Relaxed structures from a DFT study of the reaction O-H* + AlMe2(OiPr) → O-AlMe(OiPr)* + CH4 (first ligand exchange) on hydroxylated β-Ga2O3(010), with 5.8 terminal OH and 5.8 bridging OH per nm²

They can include metastable forms and reference structures, such as a clean host or a free molecule. Learned potentials proposed many of the starting structures, and made any amorphous part.

A slab (AlC4Ga48H41O89), relaxed in r2SCAN+rVV10 with the first 64 atoms held:
183
Lattice="11.595 0 0 -2.9132 11.8541 0 0 0 27.5" pbc="T T F"
H 0.086 2.013 6
H 5.876 2.017 6.003
H 3.481 5.823 6.08
H 9.279 5.826 6.08
H 0.776 6.104 6.14
H 6.575 6.106 6.142
H 3.143 9.469 6.338
H 8.938 9.467 6.337
O 2.661 6.245 6.365
O 8.458 6.245 6.366
O -0.102 5.953 6.536
O 5.697 5.956 6.537
O 2.764 10.25 6.752
O 8.56 10.249 6.751
O -0.211 1.915 6.909
O 5.583 1.913 6.912
H -0.789 7.461 7.334
H 5.008 7.463 7.335
H 4.661 0.448 7.402
H 10.461 0.448 7.402
H -1.98 11.414 7.382
H 3.818 11.414 7.382
H 4.384 3.201 7.571
H 10.173 3.206 7.567
Ga 0.117 4.928 8.009
Ga 5.914 4.929 8.009
Ga 2.827 6.977 7.999
Ga 8.624 6.977 8
O 1.466 0.061 8.066
O 7.263 0.061 8.067
O -1.32 7.886 8.054
O 4.477 7.888 8.054
O 1.3 11.826 8.139
O 7.098 11.827 8.137
O 1.547 3.789 8.156
O 7.344 3.789 8.156
O 4.306 3.982 8.152
O 10.102 3.982 8.155
O 1.374 8.075 8.207
O 7.172 8.075 8.207
Ga 1.709 9.922 8.244
Ga 7.506 9.922 8.243
Ga 1.116 1.959 8.26
Ga 6.912 1.959 8.261
Ga 2.921 4.041 9.534
Ga 8.717 4.042 9.535
Ga 4.236 1.048 9.645
Ga 10.034 1.049 9.644
O 2.686 2.036 9.598
O 8.483 2.036 9.598
O 0.06 5.902 9.586
O 5.857 5.903 9.587
O 2.857 5.961 9.554
O 8.654 5.961 9.555
Ga -0.029 7.827 9.558
Ga 5.768 7.827 9.558
O 0.17 9.835 9.603
O 5.967 9.835 9.604
Ga -1.381 10.825 9.586
Ga 4.416 10.825 9.586
O 2.834 9.941 9.747
O 8.632 9.941 9.747
O 0.026 1.931 9.768
O 5.823 1.93 9.769
O -1.278 7.881 11.04
O 1.534 3.846 11.125
O 7.337 3.845 11.129
O 4.14 3.974 11.054
O 9.951 3.971 11.058
Ga -0.038 4.848 11.085
Ga 5.756 4.829 11.061
Ga 2.916 7.005 11.073
Ga 8.699 7.02 11.055
O 4.512 7.897 11.055
O 1.343 8.012 11.135
O 7.128 8.021 11.141
O 4.277 0.048 11.188
O 10.061 0.048 11.188
Ga 1.32 1.865 11.217
Ga 7.122 1.872 11.219
Ga 1.555 9.996 11.218
Ga 7.345 9.99 11.207
O -1.402 11.812 11.157
O 4.395 11.817 11.155
O 5.839 5.906 12.549
Ga -0.068 7.806 12.547
Ga 8.785 4.048 12.566
Ga 2.939 4.053 12.557
O 0.033 5.881 12.607
O 2.827 5.973 12.588
O 8.623 5.963 12.558
Ga 5.661 7.823 12.606
O 0.114 9.808 12.65
Ga 4.34 1.055 12.736
Ga 10.133 1.054 12.736
O 0.147 1.923 12.74
O 5.961 1.902 12.744
O 2.76 2.048 12.657
O 8.565 2.064 12.661
O 5.887 9.812 12.663
O 8.494 9.965 12.734
Ga -1.47 10.799 12.709
Ga 4.321 10.822 12.711
O 2.722 9.942 12.756
O 4.23 3.998 14.003
O -1.353 7.878 13.967
O 1.574 3.904 14.127
O 7.342 3.909 14.113
O 9.998 4.035 14.115
Ga 5.794 4.906 14.059
Ga 8.646 7.01 14.063
O 4.477 7.778 14.131
O 7.068 7.944 14.133
Ga 1.4 1.905 14.225
Ga 0.005 4.885 14.163
Ga 2.864 6.926 14.169
O 1.312 7.969 14.16
Ga 1.467 9.948 14.248
Ga 7.219 9.99 14.222
O 4.278 0.028 14.271
O 10.071 0.063 14.293
Ga 7.203 1.881 14.251
O -1.426 11.817 14.262
O 4.369 11.822 14.272
Ga 3.142 4.046 15.52
Ga 8.674 4.11 15.495
Ga -0.308 7.842 15.487
O 2.75 2.187 15.635
O 8.59 2.209 15.598
O 5.85 5.856 15.639
O 8.803 6.03 15.576
O 0.078 9.679 15.63
O 5.862 9.684 15.604
O 8.617 9.807 15.564
O 5.825 1.964 15.658
O 0.067 2.081 15.687
O 2.713 5.878 15.707
O 0.181 5.984 15.69
Ga 5.765 7.784 15.655
Ga 4.19 1.064 15.81
Ga 10.039 1.119 15.827
O 2.777 9.901 15.822
Ga -1.398 10.775 15.798
Ga 4.45 10.815 15.821
H 1.189 5.945 15.858
H 5.777 2.75 16.232
H 8.328 9.263 16.312
H 5.412 5.315 16.352
H 0.604 1.872 16.468
H 2.231 10.384 16.496
H 3.593 6.866 16.578
H 3.557 8.436 16.691
O 4.486 4.025 16.878
O 4.137 7.67 16.896
O -1.529 7.786 16.971
O 8.103 4.545 17.25
O 7.172 7.647 17.198
O 4.382 0.01 17.27
Al 8.638 6.473 17.323
O 10.288 0.354 17.433
O 4.624 11.573 17.445
O -1.404 11.663 17.366
H 6.74 0.198 17.699
H 0.604 11.726 17.689
H -2.322 11.785 17.668
H 9.421 0.078 17.775
H 4.18 4.005 17.788
H -1.191 8.2 17.771
H 8.203 3.927 17.978
H 5.85 8.984 18.024
H 8.057 9.998 18.259
C 6.662 8.348 18.382
H 5.409 6.67 18.898
H -1.314 5.535 18.979
C 7.709 9.263 18.985
C 9.373 6.132 19.141
C 6.103 7.356 19.384
H 8.554 8.704 19.384
H 9.69 6.993 19.737
H 8.731 5.528 19.789
H 7.261 9.823 19.809
H 6.901 6.783 19.857
H 5.557 7.891 20.164

A slab (AlC4Ga48H41O89), relaxed in r2SCAN+rVV10 with the first 64 atoms held:
183
Lattice="11.595 0 0 -2.9132 11.8541 0 0 0 27.5" pbc="T T F"
H 0.086 2.013 6
H 5.876 2.017 6.003
H 3.481 5.823 6.08
H 9.279 5.826 6.08
H 0.776 6.104 6.14
H 6.575 6.106 6.142
H 3.143 9.469 6.338
H 8.938 9.467 6.337
O 2.661 6.245 6.365
O 8.458 6.245 6.366
O -0.102 5.953 6.536
O 5.697 5.956 6.537
O 2.764 10.25 6.752
O 8.56 10.249 6.751
O -0.211 1.915 6.909
O 5.583 1.913 6.912
H -0.789 7.461 7.334
H 5.008 7.463 7.335
H 4.661 0.448 7.402
H 10.461 0.448 7.402
H -1.98 11.414 7.382
H 3.818 11.414 7.382
H 4.384 3.201 7.571
H 10.173 3.206 7.567
Ga 0.117 4.928 8.009
Ga 5.914 4.929 8.009
Ga 2.827 6.977 7.999
Ga 8.624 6.977 8
O 1.466 0.061 8.066
O 7.263 0.061 8.067
O -1.32 7.886 8.054
O 4.477 7.888 8.054
O 1.3 11.826 8.139
O 7.098 11.827 8.137
O 1.547 3.789 8.156
O 7.344 3.789 8.156
O 4.306 3.982 8.152
O 10.102 3.982 8.155
O 1.374 8.075 8.207
O 7.172 8.075 8.207
Ga 1.709 9.922 8.244
Ga 7.506 9.922 8.243
Ga 1.116 1.959 8.26
Ga 6.912 1.959 8.261
Ga 2.921 4.041 9.534
Ga 8.717 4.042 9.535
Ga 4.236 1.048 9.645
Ga 10.034 1.049 9.644
O 2.686 2.036 9.598
O 8.483 2.036 9.598
O 0.06 5.902 9.586
O 5.857 5.903 9.587
O 2.857 5.961 9.554
O 8.654 5.961 9.555
Ga -0.029 7.827 9.558
Ga 5.768 7.827 9.558
O 0.17 9.835 9.603
O 5.967 9.835 9.604
Ga -1.381 10.825 9.586
Ga 4.416 10.825 9.586
O 2.834 9.941 9.747
O 8.632 9.941 9.747
O 0.026 1.931 9.768
O 5.823 1.93 9.769
O -1.279 7.877 11.039
O 1.533 3.85 11.132
O 7.34 3.843 11.127
O 4.139 3.977 11.054
O 9.952 3.971 11.058
Ga 5.759 4.827 11.057
Ga -0.04 4.851 11.086
Ga 2.919 7.009 11.067
Ga 8.698 7.015 11.06
O 4.516 7.895 11.055
O 1.342 8.011 11.135
O 7.13 8.018 11.139
O 10.067 0.049 11.188
O 4.273 0.051 11.19
Ga 1.318 1.867 11.219
Ga 7.124 1.869 11.219
Ga 1.553 9.998 11.218
Ga 7.344 9.99 11.21
O -1.404 11.815 11.158
O 4.393 11.815 11.156
O 5.838 5.9 12.545
Ga -0.078 7.807 12.546
Ga 8.786 4.044 12.568
Ga 2.942 4.061 12.555
O 0.034 5.879 12.612
O 2.819 5.98 12.591
O 8.625 5.96 12.564
Ga 5.677 7.82 12.609
O 0.11 9.808 12.646
Ga 10.137 1.049 12.74
Ga 4.337 1.066 12.733
O 0.146 1.936 12.746
O 5.962 1.906 12.743
O 2.754 2.06 12.662
O 8.569 2.057 12.658
O 5.89 9.813 12.656
O 8.492 9.957 12.735
Ga -1.477 10.795 12.707
Ga 4.321 10.814 12.711
O 2.717 9.936 12.754
O 4.232 4.003 13.999
O -1.363 7.875 13.964
O 7.353 3.899 14.101
O 10.006 4.02 14.116
Ga 5.807 4.898 14.052
Ga 2.866 6.995 14.128
Ga 8.632 7.008 14.074
O 4.48 7.796 14.108
O 7.057 7.938 14.141
Ga 1.393 1.896 14.229
Ga 7.212 1.868 14.246
O 1.59 3.927 14.174
Ga 0 4.885 14.165
O 1.294 7.973 14.164
Ga 1.46 9.963 14.246
Ga 7.209 9.974 14.23
O 4.272 0.037 14.262
O 10.075 0.054 14.291
O -1.435 11.815 14.256
O 4.369 11.813 14.27
Ga 3.156 3.998 15.511
Ga 8.673 4.103 15.496
Ga -0.33 7.867 15.489
O 5.821 1.97 15.645
O 2.749 2.157 15.627
O 8.591 2.202 15.598
O 5.896 5.841 15.623
O 8.838 6.019 15.579
O 0.063 9.697 15.624
O 5.861 9.682 15.606
O 8.612 9.795 15.568
O 0.067 2.066 15.696
O 2.761 5.905 15.694
O 0.159 5.992 15.695
Ga 5.708 7.779 15.708
Ga 4.199 1.05 15.815
Ga 10.032 1.104 15.831
O 2.751 9.915 15.792
Ga -1.419 10.784 15.8
Ga 4.433 10.788 15.821
H 1.129 5.96 15.907
H 5.829 2.719 16.263
H 5.454 5.328 16.344
H 3.393 6.497 16.335
H 8.314 9.254 16.317
H 0.605 1.83 16.47
H 2.212 10.37 16.484
O 4.436 4.03 16.894
O 4.217 7.515 16.889
H 3.653 8.3 16.908
O -1.522 7.796 16.979
O 8.061 4.533 17.237
O 7.207 7.64 17.215
O 4.378 0.016 17.287
Al 8.648 6.462 17.324
O 10.274 0.33 17.433
O 4.605 11.569 17.435
O -1.428 11.693 17.356
H 6.705 0.155 17.71
H 0.598 11.745 17.703
H -2.346 11.784 17.67
H 9.406 0.052 17.771
H 4.107 4.087 17.794
H -1.189 8.217 17.778
H 8.171 3.914 17.963
H 5.896 8.971 18.065
H 8.144 9.946 18.293
C 6.709 8.328 18.41
H -1.271 5.452 18.907
H 5.413 6.688 18.918
C 7.769 9.225 19.02
C 9.436 6.069 19.107
C 6.151 7.326 19.404
H 8.597 8.649 19.433
H 9.795 6.915 19.702
H 8.802 5.473 19.77
H 6.946 6.712 19.828
H 7.325 9.801 19.835
H 5.657 7.853 20.223

A slab (AlC4Ga48H41O89), relaxed in r2SCAN+rVV10 with the first 64 atoms held:
183
Lattice="11.595 0 0 -2.9132 11.8541 0 0 0 27.5" pbc="T T F"
H 0.086 2.013 6
H 5.876 2.017 6.003
H 3.481 5.823 6.08
H 9.279 5.826 6.08
H 0.776 6.104 6.14
H 6.575 6.106 6.142
H 3.143 9.469 6.338
H 8.938 9.467 6.337
O 2.661 6.245 6.365
O 8.458 6.245 6.366
O -0.102 5.953 6.536
O 5.697 5.956 6.537
O 2.764 10.25 6.752
O 8.56 10.249 6.751
O -0.211 1.915 6.909
O 5.583 1.913 6.912
H -0.789 7.461 7.334
H 5.008 7.463 7.335
H 4.661 0.448 7.402
H 10.461 0.448 7.402
H -1.98 11.414 7.382
H 3.818 11.414 7.382
H 4.384 3.201 7.571
H 10.173 3.206 7.567
Ga 0.117 4.928 8.009
Ga 5.914 4.929 8.009
Ga 2.827 6.977 7.999
Ga 8.624 6.977 8
O 1.466 0.061 8.066
O 7.263 0.061 8.067
O -1.32 7.886 8.054
O 4.477 7.888 8.054
O 1.3 11.826 8.139
O 7.098 11.827 8.137
O 1.547 3.789 8.156
O 7.344 3.789 8.156
O 4.306 3.982 8.152
O 10.102 3.982 8.155
O 1.374 8.075 8.207
O 7.172 8.075 8.207
Ga 1.709 9.922 8.244
Ga 7.506 9.922 8.243
Ga 1.116 1.959 8.26
Ga 6.912 1.959 8.261
Ga 2.921 4.041 9.534
Ga 8.717 4.042 9.535
Ga 4.236 1.048 9.645
Ga 10.034 1.049 9.644
O 2.686 2.036 9.598
O 8.483 2.036 9.598
O 0.06 5.902 9.586
O 5.857 5.903 9.587
O 2.857 5.961 9.554
O 8.654 5.961 9.555
Ga -0.029 7.827 9.558
Ga 5.768 7.827 9.558
O 0.17 9.835 9.603
O 5.967 9.835 9.604
Ga -1.381 10.825 9.586
Ga 4.416 10.825 9.586
O 2.834 9.941 9.747
O 8.632 9.941 9.747
O 0.026 1.931 9.768
O 5.823 1.93 9.769
O 4.141 3.982 11.046
O -1.282 7.88 11.045
O 4.504 7.888 11.049
O 7.335 3.846 11.141
O 1.533 3.854 11.127
O 9.935 3.973 11.072
Ga -0.053 4.837 11.071
Ga 5.76 4.834 11.068
Ga 2.904 6.999 11.074
Ga 8.7 7.011 11.06
O 1.336 8.011 11.14
O 7.129 8.014 11.131
O 10.072 0.046 11.184
O 4.277 0.05 11.192
Ga 1.325 1.868 11.221
Ga 7.125 1.876 11.221
Ga 1.556 9.996 11.213
Ga 7.349 9.991 11.209
O -1.401 11.814 11.155
O 4.398 11.816 11.155
Ga 2.945 4.051 12.544
Ga 8.776 4.044 12.621
O 0.043 5.883 12.585
O 5.831 5.899 12.567
O 2.831 5.979 12.605
O 8.616 5.963 12.566
Ga -0.09 7.806 12.56
Ga 5.677 7.813 12.566
O 5.898 9.795 12.643
Ga 4.346 1.077 12.734
Ga 10.147 1.068 12.722
O 0.155 1.942 12.738
O 5.973 1.914 12.748
O 2.759 2.055 12.651
O 8.569 2.057 12.665
O 0.11 9.802 12.652
O 2.722 9.927 12.742
O 8.52 9.946 12.736
Ga -1.462 10.813 12.71
Ga 4.33 10.81 12.706
O 4.242 3.977 13.962
O -1.363 7.855 14.012
O 9.969 4.074 14.129
Ga -0.001 4.851 14.098
Ga 5.836 4.856 14.075
Ga 8.662 6.955 14.093
O 4.456 7.842 14.113
O 7.113 7.952 14.101
O 10.072 0.039 14.242
Ga 7.237 1.877 14.246
O 1.58 3.889 14.163
O 7.402 3.913 14.18
Ga 2.867 6.979 14.155
O 1.282 7.941 14.181
Ga 1.459 9.968 14.225
Ga 7.26 9.983 14.216
O 4.285 0.046 14.264
Ga 1.393 1.902 14.262
O -1.43 11.838 14.257
O 4.377 11.799 14.266
Ga 3.209 3.987 15.481
Ga 5.788 7.769 15.494
Ga -0.271 7.877 15.527
O 5.843 1.994 15.616
O 2.793 2.167 15.64
O 8.569 2.154 15.633
O 5.671 5.848 15.575
O 0.164 5.946 15.641
O 0.063 9.722 15.582
O 5.87 9.663 15.571
O 0.022 1.971 15.665
Ga 8.762 4.06 15.737
O 2.745 5.867 15.688
O 8.624 6.014 15.674
O 2.757 9.83 15.72
O 8.558 9.9 15.727
Ga 4.243 1.047 15.826
Ga 10 1.04 15.803
Ga 4.411 10.736 15.791
Ga -1.392 10.818 15.804
H 1.776 5.902 15.899
H -0.136 2.819 16.136
H -0.384 5.431 16.312
H 6.128 2.532 16.369
H 9.134 6.517 16.368
H 8.016 10.308 16.445
H 2.236 10.201 16.462
O 10.386 4.116 16.791
O 4.414 4.055 16.965
O -1.282 7.554 17.045
O 4.473 0.057 17.318
O 7.294 4.3 17.31
Al 5.785 5.421 17.328
O 6.219 7.349 17.288
O 7.293 11.834 17.258
O -1.217 11.543 17.44
O 4.499 11.458 17.438
H -1.637 8.347 17.458
H 0.89 0.147 17.709
H 10.263 4.093 17.742
H 0.681 11.733 17.699
H 3.618 11.725 17.735
H 6.42 11.672 17.656
H 4.036 3.725 17.786
H 6.098 7.976 18.004
H 7.746 1.797 18.19
H 9.329 2.529 18.367
C 8.306 2.546 18.748
C 7.644 3.907 18.673
H 9.383 5.231 18.853
H 4.111 6.253 19.047
H 6.696 3.815 19.211
C 5.021 5.648 19.159
C 8.437 5.013 19.354
H 7.871 5.945 19.36
H 4.706 4.736 19.682
H 8.346 2.233 19.794
H 5.656 6.194 19.864
H 8.652 4.739 20.389

A slab (AlC4Ga48H41O89), relaxed in r2SCAN+rVV10 with the first 64 atoms held:
183
Lattice="11.595 0 0 -2.9132 11.8541 0 0 0 27.5" pbc="T T F"
H 0.086 2.013 6
H 5.876 2.017 6.003
H 3.481 5.823 6.08
H 9.279 5.826 6.08
H 0.776 6.104 6.14
H 6.575 6.106 6.142
H 3.143 9.469 6.338
H 8.938 9.467 6.337
O 2.661 6.245 6.366
O 8.458 6.245 6.366
O -0.102 5.953 6.536
O 5.697 5.956 6.538
O 2.764 10.25 6.752
O 8.56 10.249 6.75
O -0.211 1.915 6.909
O 5.583 1.913 6.912
H -0.789 7.461 7.334
H 5.008 7.463 7.335
H 4.661 0.448 7.402
H 10.461 0.448 7.402
H -1.98 11.414 7.382
H 3.818 11.414 7.382
H 4.384 3.201 7.571
H 10.173 3.206 7.567
Ga 0.117 4.928 8.009
Ga 5.914 4.929 8.009
Ga 2.827 6.977 7.999
Ga 8.624 6.977 8
O 1.466 0.061 8.066
O 7.262 0.062 8.067
O -1.32 7.886 8.054
O 4.476 7.888 8.054
O 1.3 11.826 8.138
O 7.098 11.827 8.137
O 1.547 3.789 8.156
O 7.344 3.789 8.156
O 4.306 3.982 8.152
O 10.102 3.982 8.155
O 1.374 8.075 8.206
O 7.172 8.075 8.206
Ga 1.709 9.922 8.244
Ga 7.506 9.922 8.244
Ga 1.116 1.959 8.26
Ga 6.912 1.959 8.261
Ga 2.921 4.041 9.534
Ga 8.717 4.042 9.535
Ga 4.236 1.048 9.644
Ga 10.034 1.049 9.644
O 2.686 2.036 9.598
O 8.483 2.036 9.598
O 0.06 5.902 9.586
O 5.857 5.903 9.587
O 2.857 5.961 9.554
O 8.654 5.961 9.554
Ga -0.03 7.827 9.558
Ga 5.768 7.827 9.558
O 0.17 9.834 9.603
O 5.967 9.835 9.604
Ga -1.381 10.825 9.586
Ga 4.416 10.825 9.586
O 2.834 9.941 9.747
O 8.632 9.941 9.747
O 0.026 1.931 9.768
O 5.823 1.93 9.769
O 4.14 3.984 11.048
O -1.281 7.881 11.045
O 7.336 3.846 11.136
O 1.533 3.855 11.127
O 9.937 3.972 11.069
Ga -0.052 4.838 11.071
Ga 5.76 4.835 11.069
Ga 2.904 7 11.075
Ga 8.7 7.013 11.058
O 4.505 7.888 11.051
O 1.336 8.011 11.141
O 7.129 8.016 11.131
O 4.276 0.049 11.191
O 10.073 0.046 11.185
Ga 1.324 1.869 11.222
Ga 7.127 1.874 11.218
Ga 1.556 9.995 11.214
Ga 7.35 9.991 11.211
O -1.401 11.814 11.156
O 4.398 11.814 11.155
Ga 2.944 4.053 12.547
Ga 8.772 4.044 12.612
O 0.044 5.885 12.586
O 5.832 5.9 12.568
O 2.831 5.983 12.608
O 8.618 5.964 12.562
Ga -0.09 7.808 12.56
Ga 5.676 7.814 12.569
O 5.898 9.795 12.645
Ga 4.345 1.077 12.731
Ga 10.148 1.066 12.724
O 0.155 1.942 12.739
O 5.972 1.911 12.74
O 2.759 2.056 12.651
O 8.569 2.054 12.66
O 0.11 9.802 12.654
O 2.722 9.924 12.745
O 8.52 9.948 12.739
Ga -1.461 10.816 12.712
Ga 4.329 10.808 12.707
O 4.238 3.983 13.968
O -1.361 7.854 14.012
O 9.969 4.072 14.12
Ga -0.001 4.851 14.098
Ga 5.833 4.859 14.078
Ga 8.663 6.955 14.088
O 4.462 7.838 14.123
O 7.116 7.952 14.099
O 10.072 0.039 14.246
Ga 7.235 1.873 14.238
O 1.58 3.892 14.161
O 7.399 3.913 14.158
Ga 2.87 6.981 14.16
O 1.283 7.941 14.19
Ga 1.462 9.968 14.232
Ga 7.26 9.984 14.22
O 4.283 0.046 14.26
Ga 1.393 1.908 14.263
O -1.43 11.843 14.259
O 4.376 11.797 14.266
Ga 3.209 3.996 15.491
Ga 5.805 7.76 15.501
Ga -0.273 7.876 15.531
O 5.831 2.01 15.591
O 2.791 2.175 15.644
O 8.566 2.151 15.624
O 5.662 5.84 15.587
O 0.151 5.936 15.65
O 0.062 9.722 15.585
O 5.873 9.658 15.578
O 0.019 1.984 15.661
Ga 8.754 4.06 15.704
O 2.736 5.87 15.692
O 8.614 6.012 15.667
O 2.76 9.847 15.733
O 8.559 9.904 15.73
Ga 10.002 1.046 15.806
Ga 4.24 1.053 15.818
Ga 4.419 10.741 15.797
Ga -1.391 10.822 15.806
H 1.767 5.902 15.903
H -0.13 2.82 16.151
H 6.091 2.613 16.304
H -0.404 5.427 16.319
H 9.124 6.513 16.362
H 8.019 10.31 16.45
H 2.238 10.232 16.469
O 10.339 4.109 16.816
O 4.401 4.073 16.987
O -1.294 7.553 17.041
O 7.257 4.208 17.229
O 10.217 0.006 17.271
O 4.476 0.061 17.308
Al 5.817 5.405 17.34
O 6.328 7.329 17.267
H -1.658 8.346 17.446
O 4.551 11.491 17.43
O -1.215 11.553 17.44
H 0.89 0.152 17.709
H 0.685 11.74 17.694
H 6.426 11.693 17.658
H 3.684 11.78 17.746
H 4.046 3.687 17.794
H 10.193 4.11 17.765
H 8.486 2.777 18.017
H 6.234 7.952 17.991
H 6.157 1.955 18.26
C 7.718 3.462 18.393
C 6.631 2.595 19.004
H 9 5.13 18.956
H 4.203 6.385 19.002
C 5.079 5.741 19.159
C 8.328 4.403 19.422
H 5.869 3.197 19.496
H 4.715 4.891 19.742
H 7.078 1.939 19.754
H 5.745 6.307 19.819
H 7.549 4.967 19.936
H 8.885 3.837 20.171

A slab (AlC4Ga48H41O89), relaxed in r2SCAN+rVV10 with the first 64 atoms held:
183
Lattice="11.595 0 0 -2.9132 11.8541 0 0 0 27.5" pbc="T T F"
H 0.086 2.013 6
H 5.876 2.017 6.003
H 3.481 5.823 6.08
H 9.279 5.826 6.08
H 0.776 6.104 6.14
H 6.575 6.106 6.142
H 3.143 9.469 6.338
H 8.938 9.467 6.337
O 2.661 6.245 6.366
O 8.458 6.245 6.366
O -0.102 5.953 6.536
O 5.697 5.956 6.538
O 2.764 10.25 6.752
O 8.56 10.249 6.75
O -0.211 1.915 6.909
O 5.583 1.913 6.912
H -0.789 7.461 7.334
H 5.008 7.463 7.335
H 4.661 0.448 7.402
H 10.461 0.448 7.402
H -1.98 11.414 7.382
H 3.818 11.414 7.382
H 4.384 3.201 7.571
H 10.173 3.206 7.567
Ga 0.117 4.928 8.009
Ga 5.914 4.929 8.009
Ga 2.827 6.977 7.999
Ga 8.624 6.977 8
O 1.466 0.061 8.066
O 7.262 0.062 8.067
O -1.32 7.886 8.054
O 4.476 7.888 8.054
O 1.3 11.826 8.138
O 7.098 11.827 8.137
O 1.547 3.789 8.156
O 7.344 3.789 8.156
O 4.306 3.982 8.152
O 10.102 3.982 8.155
O 1.374 8.075 8.206
O 7.172 8.075 8.206
Ga 1.709 9.922 8.244
Ga 7.506 9.922 8.244
Ga 1.116 1.959 8.26
Ga 6.912 1.959 8.261
Ga 2.921 4.041 9.534
Ga 8.717 4.042 9.535
Ga 4.236 1.048 9.644
Ga 10.034 1.049 9.644
O 2.686 2.036 9.598
O 8.483 2.036 9.598
O 0.06 5.902 9.586
O 5.857 5.903 9.587
O 2.857 5.961 9.554
O 8.654 5.961 9.554
Ga -0.03 7.827 9.558
Ga 5.768 7.827 9.558
O 0.17 9.834 9.603
O 5.967 9.835 9.604
Ga -1.381 10.825 9.586
Ga 4.416 10.825 9.586
O 2.834 9.941 9.747
O 8.632 9.941 9.747
O 0.026 1.931 9.768
O 5.823 1.93 9.769
O -1.289 7.87 11.043
O 4.507 7.887 11.041
O 7.344 3.847 11.134
O 1.537 3.857 11.133
O 4.144 3.983 11.053
O 9.952 3.983 11.061
Ga 5.764 4.83 11.064
Ga -0.035 4.859 11.093
Ga 2.903 7.006 11.07
Ga 8.698 6.988 11.086
O 1.33 8.009 11.136
O 7.132 8.007 11.138
O -1.408 11.823 11.149
O 4.269 0.049 11.186
O 10.076 0.043 11.183
Ga 1.322 1.878 11.215
Ga 7.129 1.871 11.216
Ga 1.548 9.993 11.21
Ga 7.349 9.985 11.208
O 4.403 11.814 11.153
Ga 8.803 4.038 12.583
Ga 2.961 4.061 12.563
O 0.019 5.888 12.621
O 5.841 5.9 12.562
O 2.807 5.976 12.595
O 8.623 5.954 12.612
Ga -0.114 7.816 12.564
Ga 5.681 7.814 12.563
O 0.102 9.811 12.635
O 5.897 9.794 12.645
Ga 4.341 1.067 12.726
Ga 10.147 1.055 12.724
O 0.153 1.947 12.741
O 5.967 1.902 12.736
O 2.764 2.069 12.653
O 8.574 2.054 12.65
O 2.713 9.943 12.737
O 8.509 9.938 12.735
Ga -1.473 10.804 12.691
Ga 4.327 10.8 12.698
O 4.259 4.003 14.004
O 4.404 7.836 14.028
O -1.406 7.914 14.002
O 7.365 3.872 14.131
O 10.036 3.978 14.118
Ga 5.834 4.896 14.078
Ga 2.798 6.976 14.14
O 1.262 7.988 14.142
O 10.092 0.021 14.243
Ga 7.21 1.849 14.238
Ga 1.408 1.919 14.223
O 1.608 3.926 14.18
Ga 0.019 4.892 14.176
Ga 8.637 6.964 14.164
O 7.064 7.944 14.162
Ga 7.252 9.947 14.222
Ga 1.454 9.975 14.226
O -1.42 11.838 14.224
O 4.274 0.044 14.256
O 4.374 11.798 14.256
Ga 3.176 4.006 15.527
Ga 8.716 4.019 15.514
Ga 5.539 7.839 15.528
Ga -0.296 7.871 15.503
O 8.616 2.121 15.582
O 2.772 2.161 15.619
O 5.961 5.938 15.604
O 8.821 5.931 15.642
O 0.169 6.036 15.622
O 0.044 9.719 15.606
O 5.863 9.691 15.59
O 0.092 1.985 15.727
O 5.847 1.952 15.654
O 2.887 5.912 15.675
O 2.746 9.898 15.742
Ga 10.057 1.04 15.792
Ga 4.218 1.05 15.815
O 8.556 9.887 15.752
Ga -1.404 10.829 15.768
Ga 4.409 10.786 15.809
H 5.817 2.731 16.239
H 5.538 5.448 16.348
H 3.436 6.408 16.352
H 8.001 10.318 16.445
H 0.654 1.643 16.451
H -0.178 5.616 16.511
H 2.211 10.3 16.464
O 4.514 4.023 16.857
O 4.495 7.504 17.027
O -1.363 7.684 17.069
O 4.399 0.014 17.285
O 10.244 0.008 17.275
O 8.168 4.318 17.299
H -1.817 8.491 17.329
O -1.403 11.81 17.299
Al 9.139 6.082 17.421
O 4.574 11.52 17.444
H 4.147 8.283 17.469
H 1.138 3.532 17.561
O -0.924 5.136 17.633
H 6.674 0.104 17.723
H -2.27 11.747 17.728
H 0.621 11.744 17.703
H 6.446 11.704 17.654
H 4.226 4.08 17.771
H 8.327 3.585 17.901
H 1.731 5.149 18.02
C 1.18 4.269 18.368
H 6.979 7.103 18.354
C -0.227 4.678 18.78
C 7.97 6.892 18.775
H -0.748 3.788 19.169
H 1.72 3.825 19.207
H 8.336 7.824 19.216
H 0.308 6.64 19.488
H 7.786 6.201 19.604
C -0.197 5.746 19.862
H -1.209 6.028 20.162
H 0.334 5.389 20.747
